Relaxed structures: amorphous As27Si11Ge5Te46.7Se10.3

A learned potential made each cell by melting and quenching, and set its density. DFT then relaxed only the atoms.

A cell of the glass (As22Ge4Se8Si9Te38), relaxed in r2SCAN-D3:
81
Lattice="13.8852 0 0 0 13.8852 0 0 0 13.8852" pbc="T T T"
As 9.29 11.008 0.014
As 11.545 6.074 0.464
As 6.713 8.09 0.541
Te 4.206 9.023 0.618
Te 12.409 1.104 0.786
Se 9.284 3.27 0.808
Ge 0.353 4.211 1.527
As 8.037 13.852 1.535
As 0.921 0.486 1.637
Se 11.614 8.214 1.66
Te 5.003 4.673 1.817
Te 7.812 9.958 1.942
Si 10.238 4.906 2.109
As 4.359 12.96 2.143
Si 6.523 6.618 2.414
Te 1.609 6.593 2.461
Se 13.865 10.706 2.693
As 8.826 1.942 2.777
Te 3.89 10.471 2.901
Si 11.201 1.525 2.977
Te 1.647 2.42 3.219
Te 10.44 11.918 3.173
As 6.485 13.161 3.405
As 0.165 12.938 3.593
Te 8.644 6.017 3.67
Te 11.695 3.814 3.94
As 3.667 5.583 3.897
As 5.19 7.538 4.191
Te 5.621 1.494 4.493
Te 13.604 7.079 4.486
As 11.745 13.67 4.55
Si 13.429 9.614 4.658
Te 10.849 9.825 5.065
Te 1.991 12.668 5.414
Se 6.197 6.238 5.943
Te 5.645 11.185 6.223
Te 2.628 8.417 6.32
Te 0.804 4.139 6.417
As 0.851 10.481 6.53
Ge 6.885 1.175 6.748
Te 8.837 13.366 6.834
Te 3.39 3.097 7.052
Ge 7.383 8.178 7.058
Te 11.222 7.068 7.215
Te 7.905 3.524 7.285
Te 11.898 11.495 7.405
Si 4.277 9.696 7.756
Se 12.112 1.221 7.911
As 7.599 11.347 7.964
As 12.242 3.583 8.344
Te 3.781 5.467 8.471
Te 5.112 0.626 8.607
As 1.167 5.705 8.574
Te 8.947 6.652 8.697
Te 12.747 8.794 8.782
Se 5.753 8.481 8.989
As 2.897 11.116 9.061
Te 1.735 1.59 9.585
Se 13.295 12.224 9.612
Si 0.414 3.723 9.694
Te 8.067 2.69 9.89
Te 6.694 12.69 10.072
As 10.243 9.724 10.207
Ge 11.932 0.926 10.286
Te 2.083 9.16 10.585
Te 10.678 3.357 10.658
Te 12.956 6.952 11.049
Si 11.64 11.562 11.029
As 4.203 10.744 11.061
Se 10.226 13.369 11.128
As 0.122 1.173 11.625
Te 8.035 10.137 11.764
Si 10.912 8.156 11.865
As 13.65 3.631 11.995
Te 3.167 12.72 12.463
Te 9.361 6.436 12.875
Te 13.011 11.077 13.1
Te 1.998 4.069 13.28
Te 6.343 1.037 13.723
Si 11.171 9.504 13.729
As 5.357 12.475 13.834

A cell of the glass (As22Ge4Se8Si9Te38), relaxed in r2SCAN-D3:
81
Lattice="13.8852 0 0 0 13.8852 0 0 0 13.8852" pbc="T T T"
Si 6.503 0.09 0.529
As 0.836 2.519 1.097
Te 6.189 11.515 1.143
Te 4.376 1.28 1.205
Te 8.589 1.366 1.253
Te 4.702 6.686 1.363
Si 11.465 8.029 1.456
Te 3.423 11.036 1.55
Te 9.4 11.21 1.666
As 11.888 10.353 1.85
Se 12.582 3.283 1.921
Te 8.282 5.798 1.9
Te 13.73 7.003 2.023
As 8.085 8.468 2.215
As 5.771 3.225 2.291
As 3.725 4.642 2.722
Ge 9.632 13.507 2.944
As 9.997 7.311 3.184
Se 12.005 13.706 3.29
Te 3.289 9.439 3.802
Si 13.096 3.755 4.134
Te 5.997 1.447 4.207
As 12.769 6.166 4.326
Te 9.575 3.63 4.398
Se 1.365 3.109 4.535
Te 7.099 9.176 4.587
Te 4.588 5.787 4.928
Se 13.46 10.435 4.87
Te 2.287 13.337 5.021
Si 1.802 10.881 5.271
As 9.021 13.689 5.34
Si 11.324 0.485 5.368
As 0.85 6.915 5.635
As 8.034 2.041 5.792
As 11.636 2.865 5.861
Te 9.363 9.632 6.081
As 13.589 8.875 6.712
Si 1.577 3.689 6.767
Te 4.118 3.737 6.756
Te 9.978 7.068 6.91
Te 5.144 11.331 6.947
Te 12.101 12.757 7.202
As 2.005 9.759 7.369
Ge 2.192 0.009 7.572
As 0.258 5.478 7.57
Te 5.77 8.844 8.062
Te 0.5 1.908 8.185
Te 7.022 5.534 8.155
Te 4.287 0.895 8.803
Te 8.531 0.295 9.003
Te 1.289 11.756 8.96
As 11.158 0.494 9.064
Te 2.211 6.514 9.176
Ge 5.672 12.491 9.242
As 8.966 6.799 9.353
Te 10.857 4.987 9.584
Ge 4.005 8.759 10.111
Se 13.077 8.456 10.24
Te 5.78 4.223 10.302
As 10.483 10.627 10.251
As 3.627 11.384 10.304
As 11.714 12.745 10.856
Si 0.677 6.973 11.17
As 1.506 0.601 11.428
Si 8.392 13.298 11.378
Te 8.227 10.788 11.538
Te 2.878 2.811 11.732
Te 9.744 3.441 11.673
Si 11.742 9.35 11.885
Te 13.344 4.928 12.023
Se 6.53 0.495 12.144
Te 5.667 8.31 12.145
Te 7.586 5.006 12.215
Te 2.899 12.494 12.544
Se 10.338 13.76 12.516
As 3.789 6.553 12.778
Se 1.845 8.059 12.813
Te 10.352 7.65 13.105
Te 13.557 0.958 13.224
As 1.595 4.312 13.435
Te 13.126 10.74 13.495

A cell of the glass (As22Ge4Se9Si9Te38), relaxed in r2SCAN-D3:
82
Lattice="13.9428 0 0 0 13.9428 0 0 0 13.9428" pbc="T T T"
As 13.244 0.176 0.044
Te 0.666 2.417 0.02
Te 3.402 13.7 0.092
Te 1.815 6.766 0.706
Te 2.525 9.465 0.809
Te 0.002 10.552 0.754
Te 6.42 9.467 1.115
Te 5.95 5.489 1.571
As 5.309 12.951 1.713
Te 7.976 2.293 1.935
Te 11.493 7.808 1.875
Te 11.663 3.749 1.984
Te 10.203 12.08 2.109
As 9.99 5.717 2.525
Ge 5.79 1.212 2.843
As 9.831 0.699 2.901
Te 3.772 2.9 2.939
Te 13.121 0.472 3.739
Se 7.935 7.803 3.735
Si 11.755 12.31 4.079
Te 2.858 12.691 4.216
Te 4.061 6.721 4.344
Si 11.474 8.598 4.266
Te 13.288 10.369 4.492
Te 0.387 5.872 4.565
As 9.284 9.587 4.691
As 5.045 4.364 4.819
As 10.424 5.205 4.946
Se 7.001 12.561 4.909
Si 8.876 13.874 4.952
As 5.834 0.729 5.266
Te 3.434 10.266 5.27
Si 0.881 13.745 5.461
As 8.239 6.276 5.62
Si 12.178 6.769 5.598
Se 10.531 12.69 6.014
Te 8.029 1.946 6.183
Se 1.716 1.771 6.253
As 2.324 6.455 6.318
As 3.548 4.268 6.849
Te 9.011 8.354 7.047
Te 11.816 2.832 7.165
Se 0.05 12.825 7.386
Te 4.034 10.958 7.998
Si 0.854 0.896 8.208
Te 12.456 7.131 8.192
Te 4.415 13.635 8.167
Te 5.424 5.231 8.411
Te 0.311 9.202 8.376
Ge 8.112 11.605 8.404
Te 10.142 4.604 8.487
As 1.215 4.133 8.908
Te 6.623 9.299 9.206
Te 10.649 10.718 9.246
As 13.309 2.457 9.26
Te 2.529 7.929 9.545
Te 6.629 2.915 9.689
As 2.423 0.232 9.879
Se 7.878 13.184 10.301
Ge 9.328 2.888 10.438
Te 8.289 7.371 10.432
Te 2.841 2.732 10.453
Te 1.352 5.929 10.938
As 11.262 0.283 11.134
Si 9.82 12.31 11.113
Ge 10.18 8.931 11.309
Te 5.205 10.395 11.412
As 13.582 13.425 11.619
Se 11.934 7.658 11.889
Te 13.305 10.8 12.005
Te 5.245 6.612 12.14
As 5.272 13.917 12.145
Te 6.035 2.524 12.38
Se 13.177 3.828 12.415
Se 9.492 4.407 12.452
As 9.434 10.716 12.868
Si 7.061 10.911 13.075
As 10.908 0.918 13.51
Si 11.203 3.305 13.467
As 6.985 13.202 13.813
As 3.845 5.273 13.912
As 7.135 7.173 13.871

A cell of the glass (As22Ge4Se8Si9Te38), relaxed in r2SCAN-D3:
81
Lattice="13.8852 0 0 0 13.8852 0 0 0 13.8852" pbc="T T T"
Te 2.36 3.188 0.056
Te 5.579 6.288 0.107
As 9.706 10.921 0.283
Se 6.272 2.577 0.405
As 5.354 10.132 0.414
Ge 6.974 0.109 0.5
Te 2.791 10.698 0.61
Ge 3.444 13.201 0.836
As 13.087 0.87 0.89
Ge 12.772 9.079 0.949
Ge 1.628 0.963 1.379
Se 13.553 6.749 1.38
Te 13.296 12.321 1.907
Te 8.709 4.721 1.956
As 5.355 8.171 1.954
Te 9.149 0.562 2.1
As 7.766 8.229 2.608
Te 8.402 10.819 2.573
Te 5.251 13.598 2.664
As 8.137 2.562 3.451
Si 0.113 7.247 3.547
Te 4.404 4.685 3.633
Te 10.73 5.564 3.63
Te 2.385 8.237 3.949
Te 1.908 1.239 3.977
Si 0.351 13.166 4.124
Te 12.167 8.907 4.217
Te 5.246 10.678 4.591
Te 0.363 5.053 4.82
As 6.569 5.569 4.852
As 6.724 8.22 4.852
As 10.054 2.63 5.014
Si 2.717 5.984 5.01
Te 11.988 13.627 5.049
Se 1.356 11.375 5.147
Te 9.576 5.077 6.095
As 13.174 10.485 6.096
Te 8.695 0.759 6.213
Te 9.073 11.317 6.263
Te 8.806 8.497 6.442
As 3.82 10.113 6.867
Si 5.478 5.176 6.957
Te 5.42 2.654 7.13
As 6.71 12.128 7.106
Se 12.59 1.056 7.215
Se 3.489 6.288 7.171
As 1.058 0.663 7.267
Te 0.223 8.645 7.753
As 5.949 9.975 8.115
As 3.695 12.329 8.07
Te 1.571 3.064 8.283
As 11.575 8.201 8.294
Te 6.968 5.952 8.857
Te 9.443 0.743 9.217
As 3.879 2.162 9.207
Te 1.307 12.704 9.155
Te 6.944 13.517 9.449
Te 10.529 10.24 9.665
Se 11.711 3.13 10.015
As 6.992 3.614 10.049
As 4.814 11.167 9.966
Te 2.683 9.656 10.078
As 11.595 6.806 10.406
As 4.616 3.851 10.923
Te 0.158 6.16 11.047
Te 7.432 8.768 11.209
Si 11.58 8.904 11.523
Si 13.215 3.832 11.588
Se 3.472 7.728 11.598
As 1.193 2.302 11.664
Si 10.336 2.995 11.883
Te 8.512 4.735 11.92
Te 8.022 11.297 12.146
Te 9.564 0.652 12.224
Te 13.717 9.841 12.308
Te 4.238 13.795 12.287
Te 13.836 0.108 12.372
Si 5.355 8.401 12.642
Si 4.621 2.327 12.804
Se 11.84 3.832 13.439
Te 10.233 8.385 13.717

A cell of the glass (As22Ge4Se8Si9Te38), relaxed in r2SCAN-D3:
81
Lattice="13.8852 0 0 0 13.8852 0 0 0 13.8852" pbc="T T T"
As 3.195 5.802 0.06
Te 3.314 13.236 0.245
Si 7.105 13.052 0.35
As 8.626 2.585 0.454
Te 6.236 1.502 0.691
Si 12.726 5.99 0.958
Te 2.456 9.392 1.217
As 10.539 6.84 1.477
As 10.28 1.138 1.71
Te 1.614 2.228 1.74
Si 4.686 10.388 1.929
Ge 11.603 3.172 1.965
Se 8.366 12.271 2.048
Te 4.438 4.959 2.239
As 8.043 3.863 2.546
Se 6.16 8.751 2.577
Se 12.865 9.703 2.572
As 0.301 5.697 2.848
Te 13.548 13.301 2.853
Si 13.696 3.39 3.08
As 10.214 4.921 3.054
Si 11.501 8.027 3.317
Ge 4.54 7.211 3.518
Si 8.967 1.869 3.559
Te 4.105 12.095 3.69
Te 2.313 8.536 3.825
As 2.874 1.384 3.95
As 11.997 11.501 4.016
Te 7.472 13.816 4.17
As 12.538 6.281 4.614
Te 9.827 9.342 4.691
Si 0.749 0.589 4.783
As 13.743 2.75 5.374
Te 10.141 2.899 5.672
Te 2.436 3.296 5.665
As 6.733 10.379 5.698
As 4.311 10.71 5.92
Te 7.517 4.098 6.024
Te 5.035 6.41 5.986
Te 0.134 7.741 6.149
Te 9.025 7.2 6.28
As 12.837 11.225 6.349
Te 6.249 1.584 6.542
Si 6.724 8.244 6.694
Te 0.834 12.95 6.799
Te 10.386 12.24 6.996
Te 10.659 0.908 7.74
Te 4.649 12.671 7.662
Ge 6.999 11.286 8.125
Te 12.72 6.984 8.597
Te 10.855 4.871 8.855
Te 0.484 2.976 8.983
Te 6.108 8.765 9.07
As 6.254 2.161 9.333
Te 1.591 5.423 9.419
As 8.311 5.551 9.638
Te 1.186 9.589 9.638
Se 9.662 9.119 9.728
Te 4.251 4.656 10.116
Se 1.907 0.053 10.407
Te 8.489 3.022 10.383
As 13.07 11.027 10.535
Te 6.041 13.839 10.711
Te 11.985 0.94 11.037
Ge 11.432 9.321 11.317
As 0.541 1.849 11.371
Te 3.281 10.382 11.393
Se 12.17 7.055 11.609
As 8.329 8.779 11.704
As 8.946 6.359 11.927
Te 8.386 13.093 12.023
Si 2.008 12.435 12.118
Te 3.67 3.554 12.533
Te 4.95 7.397 12.843
As 13.883 11.378 12.833
Se 10.075 9.705 13.223
Te 0.171 7.471 13.273
Te 12.215 13.336 13.332
Te 7.045 5.731 13.539
Se 12.299 4.033 13.722
As 5.269 11.529 13.77

A cell of the glass (As22Ge4Se9Si9Te38), relaxed in r2SCAN-D3:
82
Lattice="13.9428 0 0 0 13.9428 0 0 0 13.9428" pbc="T T T"
Te 5.815 12.576 0.225
Se 9.563 13.467 0.363
Te 12.998 4.706 0.487
Si 11.243 1.026 0.708
Te 7.165 5.941 0.83
Ge 4.105 10.752 0.813
Te 10.204 3.32 0.926
Te 0.007 10.331 0.889
Te 1.887 13.859 1.058
Si 4.37 0.441 1.203
Si 2.068 11.488 1.837
Te 1.795 7.318 1.988
Se 10.688 7.221 2.069
Te 7.777 9.922 2.111
As 5.264 9.067 2.154
Si 8.436 7.477 2.397
Se 12.598 0.582 2.467
Te 1.986 3.303 2.677
As 3.486 5.436 2.68
Te 12.513 10.673 3.254
Te 5.035 0.867 3.591
Si 11.541 7.081 4.203
As 4.799 10.277 4.241
Te 2.256 10.884 4.268
Te 10.863 1.042 4.358
As 13.49 8.497 4.396
Te 7.547 4.512 4.529
Te 11.828 4.532 4.535
As 5.951 12.47 4.52
As 7.646 7.105 4.622
Te 0.434 3.367 4.892
As 3.83 6.278 4.962
Te 10.066 12.517 5.329
Te 9.821 7.943 5.831
Te 5.168 4.23 5.978
As 1.552 6.12 6.06
As 4.486 12.196 6.549
Te 13.613 11.803 6.66
As 13.205 9.168 6.793
Te 3.606 0.715 6.925
As 6.937 0.727 7.223
Te 9.596 0.754 7.312
Se 7.956 10.929 7.369
Te 5.19 8.033 7.548
Te 1.723 8.398 7.493
Te 2.517 4.587 7.954
As 6.295 12.48 8.222
Te 13.635 1.35 8.307
Te 12.359 5.204 8.505
As 1.421 11.532 8.598
Ge 1.924 -0.001 8.793
Te 7.491 7.035 8.775
Si 0.375 3.683 9.002
Te 8.924 3.266 9.05
Ge 11.567 11.363 9.104
Si 6.926 1.854 9.351
Ge 8.037 9.627 9.39
As 4.199 9.016 9.757
Se 4.988 3.049 9.861
Te 10.402 9.209 10.511
Te 10.015 13.081 10.472
As 4.14 6.733 10.747
Te 13.758 11.249 10.679
As 12.187 6.093 11.032
Te 6.117 10.29 11.024
As 6.501 6.121 11.124
Se 6.805 0.42 11.171
As 11.504 2.3 11.247
Se 1.064 3.673 11.199
Te 2.686 13.928 11.299
Si 4.767 1.433 11.48
Se 9.942 5.706 11.774
Si 12.885 4.072 12.011
As 9.472 3.327 12.25
Te 3.013 9.742 12.632
As 10.935 12.193 12.742
Se 12.698 0.948 12.887
As 6.756 7.859 12.904
As 4.237 7.447 13.113
Te 9.492 9.922 13.055
Te 1.537 5.968 13.564
Te 4.719 2.561 13.777
